Relaxed structures: amorphous Ga30Ge20Te50

A learned potential made each cell by melting and quenching, and DFT then relaxed it at 0 K.

A cell of the glass, with its volume free (Ga30Ge20Te50), relaxed in r2SCAN+rVV10:
100
Lattice="14.4717 0 0 0 14.4717 0 0 0 14.4717" pbc="T T T"
Ge 2.584 8.466 0.003
Ga 11.901 11.683 0.002
Ge 9.569 11.074 0.244
Ga 3.359 6.165 0.594
Te 9.716 5.119 0.653
Ge 3.378 10.822 0.657
Ge 1.224 12.042 1.15
Te 12.258 14.204 1.061
Ga 12.255 5.79 1.247
Ga 8.538 7.418 1.169
Te 5.902 7.406 1.512
Te 13.628 10.323 1.497
Te 4.222 0.545 1.631
Te 13.07 3.305 1.616
Te 8.835 1.113 1.979
Te 6.126 11.032 2.069
Ga 8.688 3.604 2.588
Te 2.509 4.663 2.733
Ga 8.71 10.987 2.665
Te 6.047 3.862 3.124
Ge 5.739 13.489 3.101
Te 13.459 7.033 3.238
Te 9.568 8.494 3.341
Te 1.064 1.1 3.42
Ga 14.438 4.621 3.443
Ga 1.558 12.951 3.401
Ga 13.05 0.062 3.587
Te 2.487 9.011 3.588
Ge 5.918 6.393 3.971
Ga 7.928 14.36 4.097
Ga 3.442 6.661 4.231
Ga 4.649 10.273 4.231
Te 9.581 12.409 4.614
Te 9.475 4.562 4.913
Te 13.867 12.35 4.858
Te 3.794 12.726 4.866
Ga 8.099 7.024 5.123
Te 11.661 1.616 5.176
Ge 13.632 3.333 5.411
Ga 7.12 3.339 5.488
Ge 11.67 7.055 5.543
Te 6.392 9.502 6.032
Ge 0.696 1.523 6.079
Te 7.069 0.947 6.322
Te 13.278 9.192 6.303
Te 3.243 2.035 6.516
Te 2.182 5.967 6.49
Ga 14.222 13.864 7.051
Te 12.937 5.17 7.162
Ga 0.931 8.129 7.445
Te 6.413 5.007 7.471
Te 9.37 7.406 7.491
Ga 4.195 13.819 7.811
Ge 4.249 6.382 8.1
Te 11.886 13.082 8.142
Ga 10.451 5.064 8.217
Ga 5.057 8.82 8.183
Te 2.72 10.065 8.172
Te 7.997 12.617 8.309
Ge 13.168 10.652 8.741
Te 10.003 2.486 8.862
Ga 2.732 2.62 9.024
Te 1.423 13.225 8.975
Te 0.088 2.601 9.267
Ga 8.45 0.329 9.609
Te 0.093 7.341 9.78
Ga 6.098 4.026 9.988
Te 3.544 4.882 10.185
Te 6.789 9.147 10.238
Ga 8.738 11.075 10.234
Ge 6.464 1.642 10.346
Te 11.092 9.717 10.322
Te 4.03 0.741 10.378
Ga 1.795 9.12 10.526
Ga 0.063 0.345 10.671
Te 11.215 5.69 10.69
Ge 12.285 13.679 10.752
Ga 13.54 4.355 11.153
Ga 9.647 3.595 11.338
Ge 10.021 0.077 11.577
Te 7.509 5.365 11.687
Ge 12.357 11.501 11.976
Te 3.74 8.12 12.074
Te 0.49 10.829 12.099
Te 12.525 2.229 12.513
Ge 0.797 5.48 12.639
Te 3.963 11.975 12.633
Te 8.518 12.464 12.579
Ge 5.797 9.829 12.7
Te 6.703 1.426 12.998
Te 1.469 0.923 13.101
Ge 9.923 1.978 13.28
Te 13.055 6.921 13.428
Ga 4.329 0.022 13.537
Te 9.326 8.74 13.578
Te 3.949 4.04 13.665
Ga 0.113 3.374 13.887
Ge 6.576 4.035 13.952
Ga 0.228 8.893 14.022
Ge 14.311 13.364 13.989

A cell of the glass, with its volume free (Ga30Ge20Te50), relaxed in r2SCAN+rVV10:
100
Lattice="14.5099 0 0 0 14.5099 0 0 0 14.5099" pbc="T T T"
Te 14.508 13.549 0.143
Te 6.737 8.056 0.245
Ge 6.406 1.568 0.31
Te 9.6 0.035 0.355
Te 14.403 5.915 0.47
Ga 3.815 13.401 0.463
Te 3.753 1.545 0.924
Te 7.307 3.954 1.034
Ge 3.892 9.809 1.039
Te 6.333 12.522 1.024
Te 12.051 2.783 1.088
Ge 0.31 3.069 1.165
Ga 11.936 5.485 1.239
Te 12.408 9.723 1.179
Ga 9.822 10.285 1.19
Ge 8.964 7.978 1.687
Ga 9.462 12.514 2.187
Ge 7.617 0.377 2.261
Ge 4.788 4.227 2.359
Ge 0.399 10.743 2.408
Te 3.036 11.915 2.531
Ge 0.089 13.267 2.773
Ge 3.756 8.29 3.223
Te 11.889 13.514 3.176
Ge 0.871 1.195 3.448
Ga 11.669 1.657 3.426
Ge 9.037 6.016 3.396
Te 5.837 6.661 3.534
Te 1.805 4.385 3.62
Ga 12.313 8.851 3.6
Te 11.799 6.22 3.792
Te 9.282 2.124 4.265
Ga 1.914 6.958 4.353
Ge 8.192 12.777 4.355
Ge 8.349 10.274 4.586
Te 5.608 13.413 4.622
Te 5.772 3.115 4.661
Te 0.171 9.091 4.715
Ge 2.644 0.151 4.978
Te 13.536 1.999 5.233
Te 3.601 9.819 5.44
Te 10.965 10.423 5.463
Ga 3.419 3.886 5.681
Ga 9.328 14.383 5.731
Ge 11.49 13.133 5.772
Te 8.959 7.21 5.945
Ge 6.311 6.782 6.2
Te 0.967 12.875 6.191
Ga 5.684 1.007 6.317
Ga 5.306 11.558 6.458
Te 2.696 6.206 6.889
Ga 13.345 14.327 6.885
Te 3.213 1.671 7.237
Te 7.417 10.311 7.199
Ga 4.613 8.184 7.367
Te 10.705 3.456 7.709
Te 6.544 4.57 7.749
Te 7.823 0.316 7.885
Ga 9.038 5.452 7.934
Te 12.713 7.074 8.075
Ga 1.777 12.603 8.656
Te 0.159 3.113 8.935
Te 4.378 12.187 8.86
Te 10.632 11.079 9.106
Ga 13.405 0.744 9.153
Ga 12.577 4.592 9.231
Ga 3.773 9.543 9.23
Te 1.135 9.947 9.183
Ga 9.438 1.833 9.424
Ge 6.229 6.63 9.607
Ga 11.114 8.578 9.744
Ga 14.303 7.839 10.071
Ga 7.901 10.875 10.101
Te 9.002 6.867 10.208
Te 0.751 13.98 10.556
Te 11.276 0.465 10.8
Te 1.509 6.008 10.863
Te 4.518 2.924 11.146
Ge 13.893 11.271 11.214
Te 6.969 13.672 11.318
Te 8.481 3.218 11.546
Ge 6.366 4.887 11.463
Te 4.787 8.653 11.523
Ga 11.498 12.09 11.491
Te 11.841 4.802 11.686
Te 12.677 8.663 11.924
Ga 6.55 1.532 12.329
Ga 14.237 4.879 12.562
Te 3.37 12.4 12.621
Ga 2.68 7.545 12.674
Te 0.575 2.418 12.905
Te 9.398 10.74 13.028
Ga 0.876 11.475 13.225
Ga 3.043 3.115 13.334
Ge 5.38 10.655 13.468
Ga 8.025 12.914 13.518
Ga 6.223 5.635 13.837
Te 10.06 6.492 14.296
Te 3.54 5.554 14.388
Te 1.48 9.125 14.498

A cell of the glass, with its volume free (Ga30Ge20Te50), relaxed in r2SCAN+rVV10:
100
Lattice="14.4374 0 0 0 14.4374 0 0 0 14.4374" pbc="T T T"
Ge 4.538 5.928 0.046
Ga 8.31 11.942 0.193
Ga 12.191 13.319 0.16
Ge 5.625 8.097 0.388
Te 0.332 4.777 0.696
Ga 8.008 8.522 0.843
Ga 4.003 13.894 0.785
Ga 5.396 2.445 1.203
Te 2.016 12.363 1.207
Ga 2.349 3.357 1.601
Te 11.941 8.201 1.648
Te 9 4.618 1.81
Ge 9.519 7.08 2.147
Te 4.804 9.747 2.174
Te 4.611 4.701 2.341
Ga 2.385 8.82 2.268
Te 8.338 10.702 2.537
Te 12.405 12.528 2.735
Te 5.12 0.457 2.96
Ga 10.982 10.296 2.996
Te 11.924 1.999 3.511
Te 0.438 10.026 3.473
Te 1.281 2.568 3.807
Te 8.255 14.122 3.825
Ga 1.986 12.318 3.858
Ga 9.7 3.312 4.023
Ga 10.792 14.156 4.114
Ge 2.738 0.391 4.317
Te 13.411 5.637 4.345
Te 2.923 7.162 4.388
Ge 9.547 7.423 4.632
Ga 1.417 5.037 5.072
Ga 8.137 1.869 5.274
Te 5.959 3.318 5.295
Te 6.986 7.649 5.32
Te 4.034 11.338 5.323
Te 11.178 9.318 5.534
Te 10.1 5.19 5.902
Ge 1.249 8.717 5.949
Ga 13.438 7.576 6.048
Te 0.293 12.671 5.959
Ga 7.449 5.175 6.317
Te 7.815 11.413 6.336
Ge 11.359 1.989 6.488
Ge 5.685 13.505 6.573
Te 11.421 13.641 6.715
Te 3.404 0.997 6.785
Te 13.982 2.457 6.931
Ge 2.02 10.933 7.045
Te 2.329 4.885 7.572
Ga 7.266 9.179 7.557
Te 7.819 0.945 7.932
Ga 9.112 13.131 7.865
Ge 1.072 0.142 7.99
Ge 2.317 7.483 7.957
Te 12.612 6.447 8.356
Te 4.719 8.865 8.555
Ge 4.905 3.54 8.71
Te 7.45 4.598 8.876
Ge 2.587 12.61 8.946
Ga 13.395 3.892 9.03
Te 13.158 10.435 8.954
Te 9.258 8.53 9.051
Te 10.816 3.072 9.207
Te 5.234 12.842 9.19
Ga 5.487 1.189 9.846
Ga 13.603 8.128 10.124
Ga 7.733 6.882 10.249
Ge 1.554 7.691 10.333
Te 12.935 14.359 10.289
Te 9.341 12.207 10.419
Te 2.125 1.606 10.515
Ge 5.376 7.235 10.514
Ga 12.002 11.927 10.691
Ge 4.43 4.938 10.79
Ge 0.532 3.683 10.972
Ga 10.991 1.504 11.265
Ge 10.653 5.207 11.39
Ge 2.111 5.539 11.406
Te 2.246 12.073 11.591
Ge 9.003 0.11 11.702
Ga 0.652 14.246 11.832
Ga 2.474 9.305 12.007
Ga 6.503 0.551 12.11
Te 12.519 7.182 12.384
Te 5.152 9.176 12.352
Te 8.336 6.106 12.683
Ga 5.916 4.72 12.808
Te 8.917 9.77 13.106
Te 12.957 11.252 13.113
Ga 13.926 3.109 13.159
Te 11.286 3.244 13.282
Te 5.916 12.781 13.647
Ga 11.414 9.176 13.679
Te 7.246 2.604 13.806
Ga 2.166 6.128 13.761
Te 3.3 1.874 14.052
Te 14.285 0.604 14.243
Te 1.252 8.556 14.282
Te 9.718 14.167 14.332

A cell of the glass, with its volume free (Ga30Ge20Te50), relaxed in r2SCAN+rVV10:
100
Lattice="14.6212 0 0 0 14.6212 0 0 0 14.6212" pbc="T T T"
Te 4.423 11.408 0.096
Ga 10.898 10.882 0.317
Te 8.233 10.526 0.433
Ge 13.87 14.412 0.4
Ga 12.338 3.098 0.792
Ga 1.982 11.211 0.809
Ga 4.97 13.835 0.77
Te 2.698 5.004 0.956
Te 12.75 5.642 1.098
Te 1.373 8.679 1.163
Te 11.281 13.315 1.326
Ga 8.556 4.406 1.445
Te 9.982 2.201 1.467
Te 5.699 7.801 1.535
Ga 8.428 8.032 1.645
Te 6.234 3.189 1.717
Ge 2.945 0.125 1.809
Te 12.402 9.513 2.018
Ga 0.235 4.705 2.371
Te 7.045 14.146 2.439
Te 1.068 12.945 2.582
Te 14.065 2.151 2.686
Ge 3.238 7.092 2.671
Ga 7.492 11.555 2.791
Ga 10.186 8.631 3.282
Ga 11.726 11.713 3.358
Te 8.764 5.548 3.797
Te 5.179 10.646 3.831
Te 3.437 1.623 3.865
Ge 9.96 2.809 4.244
Ga 6.799 3.875 4.31
Te 9.407 10.97 4.532
Ge 5.546 0.183 4.584
Ge 12.46 3.131 4.644
Te 1.072 5.597 4.632
Te 0.98 9.243 4.843
Ga 0.979 11.797 5.118
Te 11.494 7.51 5.324
Ga 13.237 5.38 5.423
Te 9.396 0.243 5.49
Te 4.773 5.153 5.544
Ga 4.737 12.73 5.633
Ge 7.132 1.772 5.674
Te 12.956 12.123 5.66
Ga 13.279 9.392 6.017
Ga 6.079 9.907 6.173
Te 7.909 8.072 6.559
Te 13.349 1.561 6.723
Te 2.479 12.937 6.855
Te 10.145 4.126 7.278
Ga 10.7 1.585 7.383
Ga 5.663 6.917 7.358
Te 3.932 8.9 7.372
Te 6.498 12.077 7.584
Ga 5.262 3.762 7.831
Ge 12.557 5.08 7.763
Ge 7.451 2.658 7.952
Te 3.118 2.262 8.287
Te 1.492 6.444 8.254
Ge 12.646 9.127 8.415
Te 10.568 10.774 8.688
Ge 13.683 3.234 8.893
Ga 8.745 8.816 9.023
Ga 1.343 4.04 9.226
Ga 5.021 10.495 9.241
Te 6.614 0.51 9.272
Ge 12.011 6.89 9.305
Te 10.686 0.298 9.71
Te 5.677 5.739 9.672
Te 14.617 9.998 9.861
Te 9.553 6.655 10.081
Ga 3.19 6.59 10.24
Te 0.244 14.403 10.209
Ga 4.544 1.759 10.478
Ga 12.901 1.607 10.592
Te 7.069 9.834 10.746
Ga 13.401 12.195 10.928
Te 3.11 10.81 10.973
Ga 8.476 0.95 11.129
Ge 10.862 11.936 11.199
Te 4.043 13.976 11.53
Te 2.474 4.352 11.629
Te 13.118 6.232 11.578
Ge 3.444 8.383 11.917
Te 8.16 3.369 11.989
Ga 13.948 8.687 12.145
Ge 5.667 2.72 12.478
Ga 1.641 14.231 12.531
Te 11.39 9.672 12.641
Ge 5.702 8.87 12.967
Te 8.041 13.782 12.957
Te 12.414 1.473 13.235
Ge 1.41 7.92 13.258
Ge 5.786 0.369 13.389
Ge 0.745 5.453 13.406
Te 0.164 12.189 13.463
Ge 6.178 6.573 13.809
Te 8.854 6.302 14.241
Ga 5.088 4.38 14.255
Te 1.722 1.469 14.446

A cell of the glass, with its volume free (Ga30Ge20Te50), relaxed in r2SCAN+rVV10:
100
Lattice="14.467 0 0 0 14.467 0 0 0 14.467" pbc="T T T"
Te 1.634 6.269 0.069
Te 2.122 10.419 0.07
Ga 3.41 8.082 0.333
Te 8.23 0.275 0.654
Te 12.26 8.338 0.781
Te 8.481 10.788 1.121
Te 1.855 1.865 1.251
Ga 8.233 8.223 1.343
Te 4.894 12.762 1.462
Ge 9.925 2.066 1.782
Ge 4.47 1.096 2.018
Te 5.373 8.396 2.3
Ga 2.529 11.788 2.311
Ga 0.641 6.011 2.571
Te 12.447 4.565 2.848
Te 0.344 13.136 2.787
Te 11.775 0.691 3.169
Te 8.133 3.538 3.226
Ga 1.621 3.798 3.247
Te 4.336 4.337 3.397
Ge 0.294 8.301 3.629
Ga 5.415 11.113 3.561
Te 11.627 11.06 3.636
Te 9.03 7.539 3.801
Ga 10.138 5.164 3.976
Ga 4.407 6.827 4.357
Ge 14.375 10.884 4.433
Te 4.036 0.414 4.611
Te 3.097 10.881 4.678
Ga 10.835 13.383 4.734
Te 8.236 13.887 4.692
Ga 1.307 0.092 4.985
Ge 11.005 8.909 5.025
Ge 0.866 2.485 5.215
Ga 8.62 1.965 5.324
Ge 13.109 3.465 5.288
Te 7.336 10.44 5.256
Te 2.054 7.275 5.418
Ge 13.156 7.784 5.473
Ga 4.427 2.826 5.583
Ge 10.858 2.61 6.126
Te 6.089 6.818 6.417
Ga 12.793 5.595 6.545
Te 10.111 5.145 6.659
Ge 5.301 9.422 6.928
Te 6.674 2.828 6.967
Ge 7.808 12.569 6.992
Te 1.643 13.116 7.212
Te 11.942 13.353 7.166
Te 13.82 9.628 7.325
Te 2.748 3.855 7.369
Te 9.887 9.118 7.361
Ga 2.415 9.496 7.446
Te 5.308 13.137 7.624
Ga 10.009 11.658 7.985
Ge 10.93 1.23 8.211
Te 14 2.374 8.26
Ga 4.526 5.651 8.281
Ga 1.167 0.48 8.966
Te 8.562 0.53 9.05
Te 13.795 5.865 8.964
Te 6.689 9.364 9.283
Te 2.753 7.279 9.377
Ge 3.072 2.127 9.483
Ga 5.573 2.076 9.503
Ga 12.927 8.326 9.463
Ga 5.672 11.79 9.792
Ge 12.13 2.201 10.11
Te 6.315 4.674 10.067
Te 9.622 6.085 10.05
Ga 11.806 4.645 10.295
Ge 10.727 11.72 10.342
Ga 4.329 8.916 10.587
Te 3.362 11.289 10.804
Ge 11.074 7.983 11.015
Ge 9.509 13.699 11.13
Te 0.054 9.595 11.292
Ga 13.014 11.845 11.314
Te 0.346 13.824 11.274
Te 2.339 3.962 11.465
Ge 6.049 0.797 11.65
Te 9.481 9.914 11.841
Ge 13.834 1.829 11.899
Te 7.091 12.818 11.853
Ga 4.706 5.159 12.059
Te 9.283 3.119 12.312
Te 3.764 0.133 12.7
Te 13.008 5.027 12.705
Te 5.167 7.697 12.801
Ga 10.038 0.693 13.057
Ga 11.293 6.936 13.215
Ga 7.136 2.077 13.441
Ga 3.218 2.521 13.565
Ga 14.083 9.736 13.926
Te 8.793 6.396 14.049
Te 12.666 12.039 14.007
Te 12.413 1.208 14.095
Te 5.417 3.897 14.308
Ga 10.666 10.314 14.27
Ge 11.076 3.678 14.439

A cell of the glass, with its volume free (Ga30Ge20Te50), relaxed in r2SCAN+rVV10:
100
Lattice="14.5139 0 0 0 14.5139 0 0 0 14.5139" pbc="T T T"
Te 5.888 0.107 0.291
Ga 12.614 6.043 0.286
Ga 10.901 2.04 0.499
Ge 4.475 7.554 0.733
Te 12.354 8.597 0.77
Te 10.532 4.584 0.948
Ga 4.448 3.443 1.092
Te 0.729 12.829 1.101
Te 0.273 4.976 1.534
Te 8.196 7.761 1.52
Te 7.121 3.376 1.61
Te 2.702 1.511 1.728
Ga 2.768 11.333 1.814
Te 10.019 0.106 2.006
Ge 6.183 9.357 2.346
Te 7.988 11.505 2.28
Te 3.942 5.622 2.603
Ga 6.335 13.473 2.65
Te 2.178 9.056 3.025
Ga 0.674 2.804 3.076
Ga 8.406 1.819 3.388
Ga 10.352 5.162 3.494
Ga 6.324 5.016 3.593
Ga 0.682 13.821 3.629
Ge 8.292 6.415 3.694
Te 4.141 12.488 3.735
Te 13.247 1.124 3.761
Ge 2.938 0.397 4.241
Te 12.005 7.075 4.263
Te 13.66 11.695 4.351
Ge 6.952 0.357 4.598
Te 10.181 3.025 5.018
Ge 13.98 5.269 5.003
Te 10.065 10.301 5.006
Te 2.065 3.626 5.12
Te 6.329 8.664 5.059
Ge 7.505 11.277 5.06
Ga 3.807 9.116 5.189
Ga 9.569 7.761 5.287
Ga 0.754 9.815 5.25
Ga 4.949 1.313 5.643
Te 5.743 3.871 5.925
Ge 0.501 7.422 5.956
Te 8.688 13.921 6.38
Ge 12.675 0.783 6.613
Te 3.037 6.976 6.643
Ga 8.331 4.155 6.691
Ga 12.54 12.667 6.66
Te 2.723 10.891 6.857
Te 0.753 0.508 7.465
Ga 0.983 3.162 7.49
Ge 10.681 10.993 7.522
Te 13.203 4.546 7.634
Te 9.735 6.588 7.664
Te 4.76 0.182 8.118
Ge 13.736 7.254 8.054
Te 13.906 10.738 8.063
Ga 11.705 8.805 8.345
Te 7.952 10.322 8.467
Ga 7.417 0.18 8.575
Ga 2.695 8.812 8.574
Te 8.681 2.563 8.869
Te 2.903 4.047 9.029
Te 5.952 5.965 9.061
Ge 7.959 7.787 9.198
Te 11.684 0.17 9.879
Ga 14.472 14.228 9.89
Ga 3.738 1.816 10.004
Te 0.828 7.788 10.079
Ga 7.258 4.112 10.421
Ga 13.947 11.903 10.369
Te 4.509 9.378 10.509
Ge 11.344 4.365 10.683
Ga 9.035 11.376 10.707
Ge 11.49 12.098 10.929
Te 7.587 13.533 10.929
Te 11.702 8.493 11.068
Ga 4.443 6.761 11.195
Ga 9.183 7.744 11.304
Te 1.629 1.01 11.549
Ge 2.295 5.497 11.648
Ge 11.48 2.004 11.769
Te 5.643 2.444 11.787
Te 9.08 5.191 12.105
Te 13.32 5.378 12.311
Te 0.749 11.132 12.5
Ga 2.859 9.603 12.588
Te 8.413 9.78 12.853
Ge 4.693 13.049 12.911
Te 9.172 1.613 13.009
Ge 4.16 4.243 13.211
Ga 2.231 13.385 13.328
Te 5.967 6.236 13.379
Ga 11.067 9.819 13.41
Ge 0.504 3.579 13.557
Te 11.555 12.415 13.558
Te 13.19 1.452 13.818
Te 2.084 7.432 13.863
Ge 8.672 13.662 14.17
Te 4.504 10.796 14.365
